Relaxed surfaces of FZn9O9H (P21)

Miller indices refer to the conventional cell with roughly a = 3.2 Å, b = 3.2 Å, c = 44.5 Å, beta = 90.9°. A slab's termination, or an adsorbate's site, needn't be the most stable one. Unless it was free, the lattice is the bulk crystal's, which may come from another functional.

A (001) slab (2 F, 2 H, 18 O and 18 Zn atoms), relaxed in r2SCAN+rVV10:
40
Lattice="3.2323 0 0 0 3.2643 0 0 0 55.7528" pbc="T T F"
F 0.709 1.637 6.948
Zn 0.718 0.005 7.933
O 2.334 0.005 9.041
Zn 2.334 1.637 10.145
O 0.718 1.637 11.266
Zn 0.717 0.005 12.37
O 2.333 0.005 13.489
Zn 2.333 1.637 14.593
O 0.717 1.637 15.712
Zn 0.717 0.005 16.816
O 2.333 0.005 17.935
Zn 2.332 1.637 19.039
O 0.716 1.637 20.158
Zn 0.716 0.005 21.261
O 2.332 0.005 22.381
Zn 2.332 1.636 23.484
O 0.716 1.638 24.604
Zn 0.715 3.262 25.706
O 2.331 3.223 26.796
H 2.33 0.671 27.472
H 2.323 2.303 28.281
O 2.321 1.591 28.957
Zn 0.705 1.63 30.046
O 0.704 0.006 31.148
Zn 2.32 0.004 32.269
O 2.32 1.637 33.372
Zn 0.704 1.637 34.491
O 0.704 0.005 35.595
Zn 2.32 0.005 36.714
O 2.32 1.637 37.818
Zn 0.703 1.637 38.937
O 0.703 0.005 40.04
Zn 2.319 0.005 41.16
O 2.319 1.637 42.263
Zn 0.703 1.637 43.383
O 0.702 0.005 44.487
Zn 2.318 0.005 45.608
O 2.319 1.637 46.712
Zn 0.702 1.637 47.819
F 0.711 0.005 48.804

A (001) slab (4 F, 4 H, 36 O and 36 Zn atoms), relaxed in r2SCAN+rVV10 with the first 42 atoms held:
80
Lattice="3.2323 0 0 0 3.2643 0 0 0 98.8016" pbc="T T F"
H 2.326 0.664 27.493
H 2.326 2.297 28.259
O 2.326 1.596 28.941
Zn 0.709 1.631 30.029
O 0.709 0.006 31.137
Zn 2.326 0.004 32.26
O 2.326 1.637 33.364
Zn 0.709 1.637 34.483
O 0.709 0.005 35.586
Zn 2.326 0.005 36.704
O 2.326 1.637 37.807
Zn 0.709 1.637 38.925
O 0.709 0.005 40.029
Zn 2.326 0.005 41.147
O 2.326 1.637 42.25
Zn 0.71 1.637 43.368
O 0.71 0.005 44.472
Zn 2.327 0.005 45.59
O 2.327 1.637 46.698
Zn 0.723 1.637 47.812
F 0.62 0.005 48.783
F 2.22 1.637 50.019
Zn 2.117 0.005 50.99
O 0.513 0.005 52.104
Zn 0.513 1.637 53.211
O 2.13 1.637 54.33
Zn 2.13 0.005 55.434
O 0.514 0.005 56.552
Zn 0.514 1.637 57.655
O 2.13 1.637 58.773
Zn 2.131 0.005 59.876
O 0.514 0.005 60.994
Zn 0.514 1.637 62.098
O 2.131 1.637 63.216
Zn 2.131 0.005 64.319
O 0.514 0.005 65.438
Zn 0.514 1.636 66.542
O 2.131 1.638 67.665
Zn 2.131 3.263 68.772
O 0.514 3.228 69.86
H 0.514 0.664 70.542
H 0.513 2.297 71.308
F 0.712 1.634 6.97
Zn 0.717 0.002 7.954
O 2.333 0.002 9.061
Zn 2.333 1.634 10.164
O 0.716 1.635 11.284
Zn 0.716 0.003 12.387
O 2.332 0.003 13.506
Zn 2.332 1.636 14.608
O 0.716 1.636 15.727
Zn 0.715 0.004 16.829
O 2.331 0.005 17.948
Zn 2.331 1.637 19.05
O 0.715 1.638 20.169
Zn 0.714 0.006 21.272
O 2.33 0.007 22.39
Zn 2.329 1.639 23.493
O 0.713 1.642 24.613
Zn 0.712 0.002 25.716
O 2.328 3.226 26.804
O 0.512 1.594 71.998
Zn 2.128 1.635 73.086
O 2.127 0.01 74.188
Zn 0.511 0.007 75.309
O 0.51 1.639 76.411
Zn 2.126 1.638 77.53
O 2.125 0.006 78.632
Zn 0.509 0.005 79.751
O 0.508 1.637 80.853
Zn 2.125 1.636 81.972
O 2.124 0.004 83.075
Zn 0.508 0.003 84.194
O 0.508 1.635 85.296
Zn 2.124 1.635 86.415
O 2.124 0.003 87.518
Zn 0.507 0.002 88.637
O 0.507 1.634 89.741
Zn 2.123 1.634 90.848
F 2.128 0.002 91.832
